Relaxed structures: P21/m ZrSe3(001) on R-3m Bi2GeTe4(0001)

4 cells of ZrSe3(001) on 5 of Bi2GeTe4(0001), with [010] along [10-10]; the film is strained by +0.0% and −0.2% in the plane and +0.8% along its normal. The learned potential PET-MAD placed the film on the substrate, for up to three pairs of terminations. DFT then relaxed up to 6 Å on each side of the interface, with the rest of the substrate held and the rest of the film rigid, and the same atoms of each slab alone.

The interface (20 Bi, 10 Ge, 72 Se, 40 Te and 24 Zr atoms), relaxed in r2SCAN+rVV10:
166
Lattice="0 7.5043 0 -10.8315 -3.7521 0 0 0 67.2" pbc="T T F"
Te -8.662 -2.5 6.77
Te -10.829 1.252 6.77
Te -6.496 1.252 6.77
Te -2.163 1.252 6.77
Te -4.33 5.005 6.77
Bi -10.826 -3.751 8.512
Bi -8.66 0.001 8.512
Bi -4.327 0.001 8.512
Bi -6.493 3.754 8.512
Bi -2.161 3.754 8.512
Te -10.829 -1.249 10.62
Te -6.497 -1.249 10.62
Te -8.663 2.503 10.62
Te -4.331 2.503 10.62
Te -2.164 6.255 10.62
Ge -8.665 -2.501 12.257
Ge -6.499 1.251 12.257
Ge -2.166 1.251 12.257
Ge -4.333 5.003 12.257
Ge 0 5.003 12.257
Te -8.665 0 13.904
Te -4.333 0 13.904
Te 0 0 13.904
Te -6.499 3.752 13.904
Te -2.166 3.752 13.904
Bi -6.499 -1.251 15.997
Bi -8.665 2.501 15.997
Bi -4.333 2.501 15.997
Bi 0 2.501 15.997
Bi -2.166 6.254 15.997
Te -8.665 -2.501 17.743
Te -6.499 1.251 17.743
Te -2.166 1.251 17.743
Te -4.333 5.003 17.743
Te 0 5.003 17.743
Te -8.665 0 20.864
Te -4.333 0 20.864
Te 0 0 20.864
Te -6.499 3.752 20.864
Te -2.166 3.752 20.864
Bi -6.499 -1.251 22.61
Bi -8.665 2.501 22.61
Bi -4.333 2.501 22.61
Bi 0 2.501 22.61
Bi -2.166 6.254 22.61
Te -8.665 -2.501 24.703
Te -6.499 1.251 24.703
Te -2.166 1.251 24.703
Te -4.333 5.003 24.703
Te 0 5.003 24.703
Ge -8.665 0 26.35
Ge -4.333 0 26.35
Ge 0 0 26.35
Ge -6.499 3.752 26.35
Ge -2.166 3.752 26.35
Te -6.495 -1.241 28.002
Te -8.667 2.51 27.994
Te -4.335 2.513 28
Te 0.001 2.509 27.992
Te -2.174 6.263 27.998
Bi -8.667 -2.491 30.085
Bi -6.502 1.269 30.087
Bi -2.165 1.269 30.083
Bi -4.334 5.01 30.103
Bi -0.004 5.015 30.079
Te -8.671 0.014 31.81
Te -4.331 0.023 31.809
Te -0.004 0.011 31.814
Te -6.512 3.768 31.838
Te -2.154 3.767 31.833
Se -8.456 -1.85 35.126
Se -10.803 -1.827 35.121
Se -5.389 -1.836 35.123
Se -10.806 1.895 35.128
Se -8.46 1.927 35.118
Se -5.389 1.906 35.124
Se -3.042 1.904 35.125
Se -3.042 5.676 35.121
Zr -9.623 0.036 36.76
Zr -4.216 0.035 36.765
Zr -9.638 3.788 36.759
Zr -4.213 3.788 36.754
Se -6.923 0.036 37.725
Se -1.509 0.036 37.725
Se -6.924 3.788 37.723
Se -1.506 3.788 37.724
Se -9.63 -1.84 38.753
Se -9.63 1.912 38.753
Se -4.214 1.916 38.753
Se -4.214 5.66 38.753
Zr -6.923 -1.84 39.712
Zr -6.923 1.912 39.712
Zr -1.507 1.912 39.712
Zr -1.507 5.664 39.712
Se -5.745 -0.058 41.35
Se -0.329 -0.058 41.35
Se -5.745 3.694 41.35
Se -0.329 3.695 41.35
Se -8.079 0.126 41.385
Se -2.664 0.126 41.385
Se -8.079 3.878 41.385
Se -2.664 3.878 41.385
Se -9.715 -1.937 44.617
Se -9.715 1.816 44.617
Se -4.299 1.816 44.617
Se -4.299 5.568 44.617
Se -6.633 -1.744 44.658
Se -6.633 2.008 44.658
Se -1.217 2.008 44.658
Se -1.217 5.76 44.658
Zr -5.453 0.038 46.296
Zr -0.037 0.037 46.296
Zr -5.453 3.79 46.296
Zr -0.037 3.79 46.296
Se -8.162 0.035 47.258
Se -2.746 0.035 47.258
Se -8.162 3.787 47.258
Se -2.746 3.787 47.258
Se -5.449 -1.84 48.282
Se -5.449 1.912 48.282
Se -0.033 1.912 48.282
Se -0.033 5.664 48.282
Zr -8.156 -1.84 49.247
Zr -8.156 1.912 49.247
Zr -2.741 1.912 49.247
Zr -2.741 5.664 49.247
Se -6.978 -0.058 50.885
Se -1.562 -0.058 50.885
Se -9.313 0.126 50.92
Se -3.897 0.126 50.92
Se -6.978 3.695 50.885
Se -1.562 3.694 50.885
Se -9.313 3.878 50.92
Se -3.897 3.878 50.92
Se -7.866 -1.744 54.193
Se -5.532 1.816 54.153
Se -0.117 1.816 54.153
Se -7.866 2.008 54.193
Se -2.45 2.008 54.193
Se -5.532 5.568 54.153
Se -0.117 5.568 54.153
Se -2.45 5.76 54.193
Zr -6.686 0.038 55.831
Zr -1.27 0.037 55.831
Zr -6.686 3.79 55.831
Zr -1.27 3.79 55.831
Se -9.397 0.035 56.804
Se -3.981 0.035 56.804
Se -9.397 3.787 56.804
Se -3.981 3.787 56.804
Se -6.685 -1.839 57.805
Se -6.685 1.913 57.805
Se -1.269 1.913 57.805
Se -1.269 5.665 57.805
Zr -9.395 -1.84 58.791
Zr -9.395 1.912 58.791
Zr -3.98 1.912 58.791
Zr -3.98 5.664 58.791
Se -10.567 0.026 60.428
Se -8.226 0.044 60.433
Se -5.151 0.026 60.428
Se -2.811 0.044 60.433
Se -10.567 3.779 60.428
Se -8.226 3.797 60.433
Se -5.151 3.779 60.428
Se -2.811 3.797 60.433

The strained slab of P21/m ZrSe3(001) alone (72 Se and 24 Zr atoms), relaxed in r2SCAN+rVV10:
96
Lattice="0 7.5043 0 -10.8315 -3.7521 0 0 0 38.4" pbc="T T F"
Se -8.458 -1.839 6.549
Se -8.458 1.913 6.548
Se -3.042 1.913 6.549
Se -3.042 5.665 6.549
Se -10.805 -1.841 6.551
Se -5.389 -1.84 6.551
Se -10.805 1.912 6.551
Se -5.389 1.912 6.551
Zr -9.63 0.036 8.186
Zr -4.214 0.036 8.186
Zr -9.63 3.788 8.186
Zr -4.214 3.788 8.186
Se -6.923 0.037 9.154
Se -1.508 0.037 9.154
Se -6.923 3.789 9.154
Se -1.508 3.789 9.154
Se -9.63 -1.84 10.177
Se -9.63 1.912 10.177
Se -4.214 1.912 10.177
Se -4.214 5.664 10.177
Zr -6.923 -1.84 11.14
Zr -6.923 1.912 11.14
Zr -1.507 1.912 11.14
Zr -1.507 5.665 11.14
Se -5.745 -0.057 12.778
Se -0.329 -0.057 12.778
Se -8.079 0.127 12.814
Se -2.664 0.127 12.814
Se -5.745 3.695 12.778
Se -0.329 3.695 12.778
Se -8.079 3.879 12.814
Se -2.664 3.879 12.814
Se -9.715 -1.936 16.046
Se -9.715 1.816 16.046
Se -4.299 1.816 16.046
Se -4.299 5.568 16.046
Se -6.633 -1.744 16.086
Se -6.633 2.008 16.086
Se -1.217 2.008 16.086
Se -1.217 5.76 16.086
Zr -5.453 0.038 17.724
Zr -0.037 0.038 17.724
Zr -5.453 3.79 17.724
Zr -0.037 3.79 17.724
Se -8.162 0.035 18.686
Se -2.746 0.036 18.686
Se -8.162 3.788 18.686
Se -2.746 3.788 18.686
Se -5.449 -1.84 19.711
Se -5.449 1.913 19.711
Se -0.033 1.913 19.711
Se -0.033 5.665 19.711
Zr -8.157 -1.84 20.675
Zr -8.157 1.912 20.675
Zr -2.741 1.913 20.675
Zr -2.741 5.665 20.675
Se -6.978 -0.057 22.313
Se -1.562 -0.057 22.313
Se -9.313 0.127 22.349
Se -3.897 0.127 22.349
Se -6.978 3.695 22.313
Se -1.562 3.695 22.313
Se -9.313 3.879 22.349
Se -3.897 3.879 22.349
Se -7.866 -1.744 25.621
Se -5.532 1.816 25.581
Se -0.117 1.816 25.581
Se -7.866 2.008 25.621
Se -2.451 2.008 25.621
Se -5.532 5.568 25.581
Se -0.117 5.568 25.581
Se -2.451 5.76 25.621
Zr -6.686 0.038 27.259
Zr -1.27 0.038 27.259
Zr -6.686 3.79 27.259
Zr -1.27 3.79 27.259
Se -9.397 0.035 28.232
Se -3.981 0.035 28.232
Se -9.397 3.787 28.232
Se -3.981 3.787 28.232
Se -6.685 -1.839 29.234
Se -6.685 1.914 29.234
Se -1.269 1.913 29.234
Se -1.269 5.666 29.234
Zr -9.395 -1.84 30.22
Zr -9.395 1.912 30.22
Zr -3.98 1.912 30.22
Zr -3.98 5.664 30.22
Se -10.567 0.027 31.856
Se -8.226 0.045 31.861
Se -5.151 0.027 31.856
Se -2.811 0.045 31.861
Se -10.567 3.779 31.856
Se -8.226 3.797 31.861
Se -5.151 3.779 31.856
Se -2.811 3.797 31.861
